Relaxed structures: R-3m SnSb2Te4(0001) on P63/mmc WSe2(0001)

4 cells of SnSb2Te4(0001) on 7 of WSe2(0001), with [11-20] along [5-4-10]; the film is strained by +0.7% and +0.7% in the plane and −0.9% along its normal. The learned potential PET-MAD placed the film on the substrate, for up to three pairs of terminations. DFT then relaxed up to 6 Å on each side of the interface, with the rest of the substrate held and the rest of the film rigid, and the same atoms of each slab alone.

The interface (16 Sb, 56 Se, 8 Sn, 32 Te and 28 W atoms), relaxed in r2SCAN+rVV10:
140
Lattice="-1.6497 8.5719 0 -6.5986 -5.7146 0 0 0 64.8" pbc="T T F"
Se -6.592 -1.912 6.597
Se -3.293 -1.912 6.597
Se -4.942 0.946 6.597
Se -1.643 0.946 6.597
Se -6.592 3.803 6.597
Se -3.293 3.803 6.597
Se -1.643 6.66 6.597
W -6.595 -3.817 8.261
W -4.945 -0.959 8.261
W -1.646 -0.959 8.261
W -6.595 1.898 8.261
W -3.296 1.898 8.261
W -4.945 4.755 8.261
W -1.646 4.755 8.261
Se -6.595 -1.912 9.921
Se -3.296 -1.912 9.921
Se -4.945 0.945 9.921
Se -1.646 0.945 9.921
Se -6.595 3.803 9.921
Se -3.296 3.803 9.921
Se -1.646 6.66 9.921
Se -6.599 -3.81 13.237
Se -4.949 -0.952 13.237
Se -1.65 -0.952 13.237
Se -6.599 1.905 13.237
Se -3.299 1.905 13.237
Se -4.949 4.762 13.237
Se -1.65 4.762 13.237
W -6.599 -1.905 14.904
W -3.299 -1.905 14.904
W -4.949 0.952 14.904
W -1.65 0.952 14.904
W -6.599 3.81 14.904
W -3.299 3.81 14.904
W -1.65 6.667 14.904
Se -6.599 -3.81 16.57
Se -4.949 -0.952 16.57
Se -1.65 -0.952 16.57
Se -6.599 1.905 16.57
Se -3.299 1.905 16.57
Se -4.949 4.762 16.57
Se -1.65 4.762 16.57
Se -6.599 -1.905 19.779
Se -3.299 -1.905 19.779
Se -4.949 0.952 19.779
Se -1.65 0.952 19.779
Se -6.599 3.81 19.779
Se -3.299 3.81 19.779
Se -1.65 6.667 19.779
W -6.599 -3.81 21.445
W -4.949 -0.952 21.445
W -1.65 -0.952 21.445
W -6.599 1.905 21.445
W -3.299 1.905 21.445
W -4.949 4.762 21.445
W -1.65 4.762 21.445
Se -6.599 -1.905 23.111
Se -3.299 -1.905 23.111
Se -4.949 0.952 23.111
Se -1.65 0.952 23.111
Se -6.599 3.81 23.111
Se -3.299 3.81 23.111
Se -1.65 6.667 23.111
Se -6.611 -3.814 26.401
Se -4.957 -0.95 26.395
Se -1.664 -0.948 26.402
Se -6.615 1.908 26.397
Se -3.307 1.908 26.401
Se -4.961 4.763 26.403
Se -1.663 4.76 26.396
W -6.607 -1.907 28.059
W -3.311 -1.904 28.068
W -4.962 0.957 28.059
W -1.662 0.953 28.074
W -6.61 3.81 28.069
W -3.312 3.81 28.069
W -1.666 6.664 28.062
Se -6.606 -3.805 29.737
Se -1.662 -0.954 29.739
Se -4.963 -0.941 29.718
Se -6.618 1.899 29.723
Se -3.316 1.907 29.738
Se -4.961 4.765 29.741
Se -1.653 4.758 29.723
Te -4.92 -1.764 33.296
Te -1.623 1.122 33.275
Te -5.719 2.556 33.285
Te -2.461 5.432 33.285
Sb -5.762 -4.164 34.938
Sb -2.456 -1.311 34.948
Sb -6.588 0.118 34.933
Sb -3.288 2.972 34.937
Te -4.1 0.653 36.887
Te -0.785 3.499 36.886
Te -4.92 4.928 36.89
Te -1.623 7.776 36.89
Sn -4.928 -1.762 38.772
Sn -1.628 1.096 38.772
Sn -5.752 2.524 38.772
Sn -2.453 5.382 38.772
Te -5.752 -4.143 40.636
Te -2.453 -1.285 40.636
Te -6.577 0.143 40.636
Te -3.278 3.001 40.636
Sb -4.103 0.619 42.594
Sb -0.803 3.477 42.594
Sb -4.928 4.905 42.594
Sb -1.628 7.763 42.594
Te -4.928 -1.762 44.237
Te -1.628 1.096 44.237
Te -5.752 2.524 44.237
Te -2.453 5.382 44.237
Te -5.752 -4.143 47.286
Te -2.453 -1.285 47.286
Te -6.577 0.143 47.286
Te -3.278 3.001 47.286
Sb -4.103 0.619 48.929
Sb -0.803 3.477 48.929
Sb -4.928 4.905 48.929
Sb -1.628 7.763 48.929
Te -4.928 -1.762 50.887
Te -1.628 1.096 50.887
Te -5.752 2.524 50.887
Te -2.453 5.382 50.887
Sn -5.752 -4.143 52.751
Sn -2.453 -1.285 52.751
Sn -6.577 0.143 52.751
Sn -3.278 3.001 52.751
Te -4.104 0.622 54.608
Te -0.805 3.479 54.608
Te -4.929 4.908 54.608
Te -1.63 7.765 54.608
Sb -4.922 -1.756 56.578
Sb -1.623 1.101 56.578
Sb -5.747 2.53 56.578
Sb -2.447 5.387 56.578
Te -5.75 -4.14 58.228
Te -2.451 -1.283 58.228
Te -6.575 0.146 58.228
Te -3.276 3.003 58.228

The strained slab of R-3m SnSb2Te4(0001) alone (16 Sb, 8 Sn and 32 Te atoms), relaxed in r2SCAN+rVV10:
56
Lattice="-1.6497 8.5719 0 -6.5986 -5.7146 0 0 0 38.4" pbc="T T F"
Te -4.916 -1.73 6.725
Te -1.617 1.127 6.725
Te -5.741 2.555 6.725
Te -2.442 5.413 6.725
Sb -5.76 -4.165 8.374
Sb -2.46 -1.308 8.374
Sb -6.584 0.121 8.374
Sb -3.285 2.978 8.374
Te -4.092 0.647 10.327
Te -0.793 3.504 10.327
Te -4.917 4.933 10.327
Te -1.617 7.79 10.327
Sn -4.924 -1.755 12.208
Sn -1.624 1.102 12.208
Sn -5.748 2.531 12.208
Sn -2.449 5.388 12.208
Te -5.748 -4.136 14.072
Te -2.449 -1.279 14.072
Te -6.573 0.149 14.072
Te -3.274 3.007 14.072
Sb -4.099 0.626 16.03
Sb -0.799 3.483 16.03
Sb -4.924 4.912 16.03
Sb -1.624 7.769 16.03
Te -4.924 -1.755 17.673
Te -1.624 1.102 17.673
Te -5.748 2.531 17.673
Te -2.449 5.388 17.673
Te -5.748 -4.136 20.722
Te -2.449 -1.279 20.722
Te -6.573 0.149 20.722
Te -3.274 3.007 20.722
Sb -4.099 0.626 22.365
Sb -0.799 3.483 22.365
Sb -4.924 4.912 22.365
Sb -1.624 7.769 22.365
Te -4.924 -1.755 24.323
Te -1.624 1.102 24.323
Te -5.748 2.531 24.323
Te -2.449 5.388 24.323
Sn -5.748 -4.136 26.187
Sn -2.449 -1.279 26.187
Sn -6.573 0.149 26.187
Sn -3.274 3.007 26.187
Te -4.101 0.628 28.044
Te -0.801 3.486 28.044
Te -4.925 4.914 28.044
Te -1.626 7.771 28.044
Sb -4.918 -1.75 30.014
Sb -1.619 1.108 30.014
Sb -5.743 2.536 30.014
Sb -2.443 5.394 30.014
Te -5.746 -4.134 31.663
Te -2.447 -1.276 31.663
Te -6.571 0.152 31.663
Te -3.272 3.009 31.663
